Relaxed structures: P6/mmm ScB2(10-11) on P63/mmc Al5C3N(0001)

5 cells of ScB2(10-11) on 7 of Al5C3N(0001), with [4-51-3] along [5-4-10]; the film is strained by −1.4% and −3.1% in the plane and +0.5% along its normal. The learned potential PET-MAD placed the film on the substrate, for up to three pairs of terminations. DFT then relaxed up to 6 Å on each side of the interface, with the rest of the substrate held and the rest of the film rigid, and the same atoms of each slab alone.

The interface (70 Al, 60 B, 42 C, 14 N and 30 Sc atoms), relaxed in r2SCAN+rVV10:
216
Lattice="-1.6611 8.6315 0 -6.6445 -5.7543 0 0 0 46.08" pbc="T T F"
N -4.981 -2.881 7.108
N -6.642 -0.003 7.108
N -3.32 -0.003 7.108
N -8.303 2.874 7.108
N -4.981 2.874 7.108
N -1.659 2.874 7.108
N -3.32 5.751 7.108
Al -6.643 -1.921 7.248
Al -3.321 -1.921 7.248
Al -4.982 0.956 7.248
Al -1.66 0.956 7.248
Al -6.643 3.833 7.248
Al -3.321 3.833 7.248
Al -1.66 6.71 7.248
Al -4.982 -2.881 9.139
Al -6.643 -0.004 9.139
Al -3.321 -0.004 9.139
Al -4.982 2.873 9.139
Al -1.66 2.873 9.139
Al -3.321 5.75 9.139
Al -1.66 8.628 9.139
C -6.642 -1.922 9.459
C -3.32 -1.922 9.459
C -4.981 0.955 9.459
C -1.659 0.955 9.459
C -6.642 3.833 9.459
C -3.32 3.833 9.459
C -1.659 6.71 9.459
Al -6.644 -1.918 11.37
Al -3.322 -1.918 11.37
Al -4.983 0.959 11.37
Al -1.661 0.959 11.37
Al -6.644 3.836 11.37
Al -3.322 3.836 11.37
Al -1.661 6.714 11.37
C -4.983 -2.877 12.361
C -6.644 0 12.361
C -3.322 0 12.361
C 0 0 12.361
C -4.983 2.877 12.361
C -1.661 2.877 12.361
C -3.322 5.754 12.361
Al -6.644 -3.836 13.352
Al -4.983 -0.959 13.352
Al -1.661 -0.959 13.352
Al -6.644 1.918 13.352
Al -3.322 1.918 13.352
Al -4.983 4.795 13.352
Al -1.661 4.795 13.352
C -6.644 -3.836 15.268
C -4.983 -0.959 15.268
C -1.661 -0.959 15.268
C -6.644 1.918 15.268
C -3.322 1.918 15.268
C -4.983 4.795 15.268
C -1.661 4.795 15.268
Al -4.983 -2.877 15.56
Al -6.644 0 15.56
Al -3.322 0 15.56
Al 0 0 15.56
Al -4.983 2.877 15.56
Al -1.661 2.877 15.56
Al -3.322 5.754 15.56
Al -6.644 -3.836 17.55
N -4.983 -2.877 17.55
Al -4.983 -0.959 17.55
Al -1.661 -0.959 17.55
N -6.644 0 17.55
N -3.322 0 17.55
N 0 0 17.55
Al -6.644 1.918 17.55
Al -3.322 1.918 17.55
N -4.983 2.877 17.55
N -1.661 2.877 17.55
Al -4.983 4.795 17.55
Al -1.661 4.795 17.55
N -3.322 5.754 17.55
Al -4.983 -2.877 19.54
Al -6.644 0 19.54
Al -3.322 0 19.54
Al 0 0 19.54
Al -4.983 2.877 19.54
Al -1.661 2.877 19.54
Al -3.322 5.754 19.54
C -6.644 -3.836 19.832
C -4.983 -0.959 19.832
C -1.661 -0.959 19.832
C -6.644 1.918 19.832
C -3.322 1.918 19.832
C -4.983 4.795 19.832
C -1.661 4.795 19.832
Al -6.633 -3.821 21.738
Al -1.621 -0.955 21.733
Al -4.973 4.805 21.743
Al -1.681 4.777 21.744
Al -5.008 -0.919 21.757
Al -6.613 1.901 21.759
Al -3.361 1.907 21.759
C -4.999 -2.869 22.718
C -8.299 2.879 22.709
C -1.656 2.879 22.734
C -3.318 5.764 22.697
C -6.622 -0.002 22.799
C -3.342 0.037 22.752
C -4.974 2.857 22.788
Al -3.324 -1.885 23.632
Al -1.666 0.965 23.684
Al -6.615 3.822 23.695
Al -1.648 6.706 23.716
Al -6.69 -1.914 23.756
Al -3.301 3.855 23.761
Al -4.993 0.967 23.939
C -3.372 -1.892 25.503
C -1.656 0.965 25.59
C -6.624 3.867 25.608
C -1.634 6.781 25.612
Al -4.954 -2.871 25.724
C -6.649 -1.938 25.695
C -3.224 3.926 25.66
Al -6.615 -5.697 25.8
Al -3.179 -0.096 25.999
Al -1.665 2.828 25.996
Al -3.358 5.881 25.97
Al -6.756 -0.045 26.09
C -4.923 0.943 26.112
Al -4.935 3.036 26.166
B -6.833 -2.127 27.559
B -1.267 0.7 27.576
B -5.821 0.78 27.843
Sc -5.463 -4.341 28.082
Sc -4.469 -1.398 28.138
Sc -2.676 4.348 28.106
B -3.813 6.376 28.062
Sc -1.599 7.173 28.066
Sc -3.573 1.532 28.196
B -4.861 3.539 28.206
B -1.23 2.328 28.306
B -6.841 -0.558 28.374
B -2.269 -0.566 28.402
B -5.901 2.303 28.637
B -4.891 5.171 28.646
B -3.277 -0.194 29.926
B -2.252 2.681 29.914
B -1.269 5.539 29.9
B -4.297 -3.081 29.978
B -6.976 2.654 29.963
Sc -6.595 -2.298 30.213
Sc -0.955 0.605 30.249
Sc -5.603 0.576 30.291
Sc -4.624 3.471 30.418
Sc -3.617 6.372 30.354
B -3.274 1.41 30.647
B -2.264 4.275 30.64
B -5.315 -4.347 30.666
B -4.293 -1.462 30.659
B -7.943 1.389 30.663
B -6.327 -3.987 32.099
B -5.322 -1.112 32.097
B -4.302 1.752 32.116
B -3.292 4.638 32.109
B -2.322 7.513 32.106
Sc -7.643 -0.304 32.444
Sc -1.995 2.571 32.448
Sc -3.99 -3.182 32.461
Sc -2.991 -0.306 32.456
Sc -6.661 2.569 32.464
B -6.326 -2.376 32.824
B -5.329 0.502 32.824
B -0.678 0.501 32.824
B -4.332 3.379 32.824
B -3.336 6.256 32.824
B -7.358 -2.018 34.269
B -2.707 -2.018 34.269
B -6.362 0.859 34.269
B -1.71 0.859 34.269
B -5.365 3.736 34.269
Sc -6.026 -4.089 34.626
Sc -5.029 -1.212 34.626
Sc -4.033 1.666 34.626
Sc -3.036 4.543 34.626
Sc -2.039 7.42 34.626
B -7.367 -0.403 34.978
B -2.715 -0.403 34.978
B -6.37 2.474 34.978
B -1.719 2.474 34.978
B -5.373 5.351 34.978
B -4.729 -2.929 36.443
B -3.732 -0.052 36.443
B -7.386 2.825 36.443
B -2.735 2.825 36.443
B -1.739 5.702 36.443
Sc -7.058 -2.121 36.737
Sc -6.061 0.757 36.737
Sc -1.41 0.757 36.737
Sc -5.065 3.634 36.737
Sc -4.068 6.511 36.737
B -5.718 -4.197 37.153
B -4.721 -1.319 37.153
B -3.725 1.558 37.153
B -2.728 4.435 37.153
B -1.731 7.312 37.153
B -6.81 -3.818 38.622
B -5.813 -0.941 38.622
B -1.162 -0.941 38.622
B -4.816 1.936 38.622
B -3.82 4.813 38.622
Sc -4.468 -3.018 39.023
Sc -3.471 -0.141 39.023
Sc -7.126 2.737 39.023
Sc -2.475 2.737 39.023
Sc -1.478 5.614 39.023
B -6.851 -2.193 39.099
B -5.854 0.684 39.099
B -1.203 0.684 39.099
B -4.858 3.562 39.099
B -3.861 6.439 39.099

The strained slab of P6/mmm ScB2(10-11) alone (60 B and 30 Sc atoms), relaxed in r2SCAN+rVV10:
90
Lattice="-1.6611 8.6315 0 -6.6445 -5.7543 0 0 0 25.6" pbc="T T F"
B -6.792 -2.188 7.249
B -5.795 0.69 7.249
B -1.144 0.689 7.249
B -4.798 3.567 7.249
B -3.802 6.444 7.249
Sc -5.508 -4.244 7.321
Sc -4.511 -1.367 7.321
Sc -3.514 1.511 7.321
Sc -2.518 4.388 7.321
Sc -1.521 7.265 7.321
B -6.829 -0.563 7.73
B -2.178 -0.564 7.731
B -5.833 2.314 7.731
B -1.182 2.313 7.731
B -4.836 5.191 7.731
B -4.276 -3.059 9.185
B -3.28 -0.182 9.185
B -6.934 2.695 9.185
B -2.283 2.695 9.185
B -1.286 5.572 9.185
Sc -6.579 -2.262 9.594
Sc -5.582 0.616 9.594
Sc -0.931 0.616 9.594
Sc -4.585 3.493 9.594
Sc -3.589 6.37 9.594
B -5.263 -4.328 9.904
B -4.266 -1.451 9.904
B -7.921 1.426 9.904
B -3.27 1.426 9.904
B -2.273 4.303 9.904
B -6.278 -3.977 11.36
B -5.281 -1.1 11.36
B -4.284 1.777 11.36
B -3.288 4.654 11.36
B -2.291 7.531 11.36
Sc -3.962 -3.168 11.701
Sc -7.617 -0.291 11.701
Sc -2.966 -0.291 11.701
Sc -6.62 2.586 11.701
Sc -1.969 2.586 11.701
B -6.299 -2.359 12.079
B -5.302 0.518 12.079
B -0.651 0.518 12.079
B -4.305 3.395 12.079
B -3.309 6.272 12.079
B -7.331 -2.001 13.524
B -2.68 -2.001 13.524
B -6.335 0.876 13.524
B -1.684 0.876 13.524
B -5.338 3.753 13.524
Sc -5.999 -4.072 13.881
Sc -5.003 -1.195 13.881
Sc -4.006 1.682 13.881
Sc -3.009 4.559 13.881
Sc -2.013 7.437 13.881
B -7.34 -0.387 14.233
B -2.689 -0.387 14.233
B -6.343 2.491 14.233
B -1.692 2.49 14.233
B -5.346 5.368 14.233
B -4.702 -2.912 15.698
B -3.705 -0.035 15.698
B -7.36 2.842 15.698
B -2.708 2.842 15.698
B -1.712 5.719 15.698
Sc -7.031 -2.104 15.992
Sc -6.035 0.773 15.992
Sc -1.383 0.773 15.992
Sc -5.038 3.651 15.992
Sc -4.041 6.528 15.992
B -5.691 -4.18 16.408
B -4.695 -1.303 16.408
B -3.698 1.574 16.408
B -2.701 4.452 16.408
B -1.705 7.329 16.408
B -6.783 -3.801 17.877
B -5.786 -0.924 17.877
B -1.135 -0.924 17.877
B -4.79 1.953 17.877
B -3.793 4.83 17.877
Sc -4.441 -3.001 18.278
Sc -3.444 -0.124 18.278
Sc -7.099 2.753 18.278
Sc -2.448 2.753 18.278
Sc -1.451 5.63 18.278
B -6.824 -2.176 18.354
B -5.828 0.701 18.354
B -1.177 0.701 18.354
B -4.831 3.578 18.354
B -3.834 6.455 18.354

The interface (70 Al, 60 B, 42 C, 14 N and 30 Sc atoms), relaxed in r2SCAN+rVV10:
216
Lattice="-1.6611 8.6315 0 -6.6445 -5.7543 0 0 0 46.08" pbc="T T F"
Al -4.984 -2.878 6.982
Al -6.645 -0.001 6.982
Al -3.323 -0.001 6.982
Al -0.001 -0.001 6.982
Al -4.984 2.876 6.982
Al -1.662 2.876 6.982
Al -3.323 5.753 6.982
C -6.645 -3.837 7.226
C -4.984 -0.96 7.226
C -1.662 -0.96 7.226
C -6.645 1.917 7.226
C -3.323 1.917 7.226
C -4.984 4.794 7.226
C -1.662 4.794 7.226
Al -6.641 -3.839 9.168
Al -4.98 -0.961 9.168
Al -1.658 -0.961 9.168
Al -6.641 1.916 9.168
Al -3.319 1.916 9.168
Al -4.98 4.793 9.168
Al -1.658 4.793 9.168
C -4.983 -2.879 10.174
C -6.644 -0.002 10.174
C -3.321 -0.002 10.174
C -4.983 2.875 10.174
C -1.66 2.875 10.174
C -3.321 5.753 10.174
C -1.66 8.63 10.174
Al -6.644 -1.919 11.159
Al -3.322 -1.919 11.159
Al -4.983 0.958 11.159
Al -1.661 0.958 11.159
Al -6.644 3.835 11.159
Al -3.322 3.835 11.159
Al -1.661 6.712 11.159
C -6.644 -1.918 13.073
C -3.322 -1.918 13.073
C -4.983 0.959 13.073
C -1.661 0.959 13.073
C -6.644 3.836 13.073
C -3.322 3.836 13.073
C -1.661 6.713 13.073
Al -4.983 -2.877 13.365
Al -6.644 0 13.365
Al -3.322 0 13.365
Al 0 0 13.365
Al -4.983 2.877 13.365
Al -1.661 2.877 13.365
Al -3.322 5.754 13.365
N -4.983 -2.877 15.355
Al -6.644 -1.918 15.355
Al -3.322 -1.918 15.355
N -6.644 0 15.355
N -3.322 0 15.355
N 0 0 15.355
Al -4.983 0.959 15.355
Al -1.661 0.959 15.355
N -4.983 2.877 15.355
N -1.661 2.877 15.355
Al -6.644 3.836 15.355
Al -3.322 3.836 15.355
N -3.322 5.754 15.355
Al -1.661 6.713 15.355
Al -4.983 -2.877 17.345
Al -6.644 0 17.345
Al -3.322 0 17.345
Al 0 0 17.345
Al -4.983 2.877 17.345
Al -1.661 2.877 17.345
Al -3.322 5.754 17.345
C -6.644 -1.918 17.637
C -3.322 -1.918 17.637
C -4.983 0.959 17.637
C -1.661 0.959 17.637
C -6.644 3.836 17.637
C -3.322 3.836 17.637
C -1.661 6.713 17.637
Al -6.644 -1.918 19.553
Al -3.322 -1.918 19.553
Al -4.983 0.959 19.553
Al -1.661 0.959 19.553
Al -6.644 3.836 19.553
Al -3.322 3.836 19.553
Al -1.661 6.713 19.553
C -4.983 -2.877 20.544
C -6.644 0 20.544
C -3.322 0 20.544
C 0 0 20.544
C -4.983 2.877 20.544
C -1.661 2.877 20.544
C -3.322 5.754 20.544
Al -4.972 -0.995 21.529
Al -3.348 1.919 21.528
Al -6.638 1.98 21.534
Al -4.971 4.814 21.54
Al -1.702 4.802 21.543
Al -6.635 -3.868 21.566
Al -1.639 -0.957 21.565
C -3.349 1.923 23.424
C -4.966 4.84 23.429
C -6.642 -3.88 23.483
C -5.028 -0.983 23.47
C -1.656 -0.943 23.472
Al -6.657 0.061 23.511
C -6.622 1.942 23.454
C -1.654 4.83 23.488
Al -3.316 -0.016 23.733
Al -1.649 2.872 23.7
Al -4.977 -2.953 23.814
Al -5.007 2.956 23.829
Al -8.287 2.824 23.899
Al -3.348 5.798 23.873
Al -5.031 -0.978 25.508
Al -3.311 1.911 25.483
N -3.453 0.033 25.739
N -1.722 2.883 25.656
Al -1.614 4.76 25.665
Al -6.734 -3.823 25.758
N -4.856 2.946 25.801
N -5.049 -2.845 25.859
N -8.272 2.877 25.901
N -3.22 5.799 25.865
Al -1.739 -0.885 25.994
Al -4.961 4.87 26.126
Al -6.513 1.97 26.202
N -6.58 -0.142 26.319
B -7.111 -0.455 27.934
B -1.365 2.303 28.088
Sc -5.669 -2.656 28.23
B -2.351 -0.605 28.199
Sc -0.118 0.229 28.214
Sc -4.723 0.278 28.237
Sc -3.863 3.117 28.232
Sc -2.875 5.975 28.209
B -6.119 2.292 28.298
B -5.05 5.132 28.287
B -1.43 3.938 28.598
B -2.408 1.054 28.707
B -3.41 -1.827 28.797
B -7.148 1.059 28.798
B -6.112 3.916 28.839
B -4.512 -1.441 30.138
B -3.506 1.438 30.127
B -2.498 4.311 30.101
B -5.528 -4.326 30.176
B -1.544 7.169 30.169
Sc -6.818 -0.67 30.453
Sc -1.171 2.232 30.537
Sc -2.172 -0.635 30.555
Sc -5.837 2.212 30.57
Sc -4.834 5.111 30.569
B -3.502 3.041 30.846
B -6.519 -5.596 30.896
B -5.519 -2.708 30.875
B -4.514 0.168 30.858
B -2.522 5.904 30.873
B -6.548 -2.346 32.315
B -5.551 0.514 32.316
B -0.897 0.522 32.326
B -4.536 3.399 32.321
B -3.549 6.269 32.328
Sc -5.226 -4.42 32.669
Sc -4.224 -1.542 32.672
Sc -7.89 1.324 32.674
Sc -3.229 1.333 32.661
Sc -2.232 4.209 32.657
B -6.563 -0.738 33.041
B -1.912 -0.738 33.041
B -5.566 2.139 33.041
B -0.915 2.139 33.041
B -4.57 5.017 33.041
B -3.941 -3.257 34.485
B -7.596 -0.38 34.485
B -2.944 -0.38 34.485
B -6.599 2.497 34.485
B -1.948 2.497 34.485
Sc -6.263 -2.451 34.842
Sc -5.267 0.426 34.842
Sc -0.615 0.426 34.842
Sc -4.27 3.303 34.842
Sc -3.273 6.181 34.842
B -3.949 -1.643 35.195
B -7.604 1.235 35.195
B -2.953 1.235 35.195
B -6.607 4.112 35.195
B -1.956 4.112 35.195
B -5.963 -4.168 36.66
B -4.966 -1.291 36.66
B -3.969 1.586 36.66
B -2.973 4.463 36.66
B -1.976 7.34 36.66
Sc -7.295 -0.483 36.953
Sc -2.644 -0.483 36.953
Sc -6.299 2.395 36.953
Sc -1.648 2.395 36.953
Sc -5.302 5.272 36.953
B -5.955 -2.559 37.37
B -4.959 0.318 37.37
B -0.308 0.318 37.37
B -3.962 3.196 37.37
B -2.966 6.073 37.37
B -7.047 -2.18 38.838
B -6.05 0.697 38.838
B -1.399 0.697 38.838
B -5.054 3.574 38.838
B -4.057 6.451 38.838
Sc -5.702 -4.257 39.239
Sc -4.705 -1.38 39.239
Sc -3.709 1.497 39.239
Sc -2.712 4.375 39.239
Sc -1.715 7.252 39.239
B -7.089 -0.555 39.315
B -2.437 -0.555 39.315
B -6.092 2.322 39.315
B -1.441 2.322 39.315
B -5.095 5.199 39.315
